Relaxed surfaces of LiRhO2 (R-3m)

Miller indices refer to the conventional cell with roughly a = 3.0 Å, c = 14.2 Å. A slab's termination, or an adsorbate's site, needn't be the most stable one. Unless it was free, the lattice is the bulk crystal's, which may come from another functional.

A (10-14) slab (7 Li, 14 O and 7 Rh atoms), relaxed in r2SCAN+rVV10:
28
Lattice="3.0314 0 0 0 5.8312 0 0 0 27.038" pbc="T T F"
O 0 2.657 7.223
Rh 1.516 3.987 7.196
Li 1.516 1.208 7.254
O 0 5.43 7.271
Li 0 2.63 9.247
O 1.516 4.204 9.165
Rh 0 5.573 9.296
O 1.516 1.123 9.381
Rh 1.516 1.334 11.417
O 0 5.77 11.383
O 0 2.732 11.464
Li 1.516 4.287 11.489
Li 0 0 13.519
O 1.516 1.527 13.467
Rh 0 2.916 13.519
O 1.516 4.305 13.571
Li 1.516 1.544 15.549
O 0 3.099 15.574
Rh 1.516 4.497 15.621
O 0 0.061 15.655
Rh 0 0.258 17.742
O 1.516 4.709 17.657
Li 0 3.202 17.791
O 1.516 1.627 17.873
O 0 0.401 19.767
Rh 1.516 1.844 19.842
O 0 3.174 19.815
Li 1.516 4.623 19.784

A (10-14) slab (10 Li, 20 O and 10 Rh atoms), relaxed in r2SCAN+rVV10 with the first 10 atoms held:
40
Lattice="3.0314 0 0 0 5.8312 0 0 0 33.3369" pbc="T T F"
O 1.516 4.307 13.569
Li 1.516 1.576 15.619
O 0 3.1 15.569
Rh 1.516 4.491 15.619
O 0 0.051 15.669
Rh 0 0.236 17.718
Li 0 3.152 17.718
O 1.516 4.676 17.668
O 1.516 1.627 17.768
O 0 0.421 19.768
O 0 2.655 7.224
Rh 1.516 3.985 7.197
Li 1.516 1.206 7.254
O 0 5.429 7.272
Li 0 2.628 9.248
O 1.516 4.202 9.166
Rh 0 5.572 9.297
O 1.516 1.12 9.382
Rh 1.516 1.333 11.418
O 0 5.769 11.385
O 0 2.731 11.463
Li 1.516 4.286 11.488
Li 0 0.004 13.519
O 1.516 1.527 13.469
Rh 0 2.914 13.517
Rh 1.516 1.813 19.82
Li 1.516 4.724 19.818
O 0 3.201 19.868
Li 0 0.441 21.849
O 1.516 1.996 21.874
Rh 0 3.395 21.919
O 1.516 4.79 21.952
O 0 3.607 23.955
Rh 1.516 4.987 24.04
Li 1.516 2.1 24.089
O 0 0.525 24.171
Rh 0 0.742 26.14
O 1.516 2.072 26.113
Li 0 3.522 26.083
O 1.516 5.13 26.065
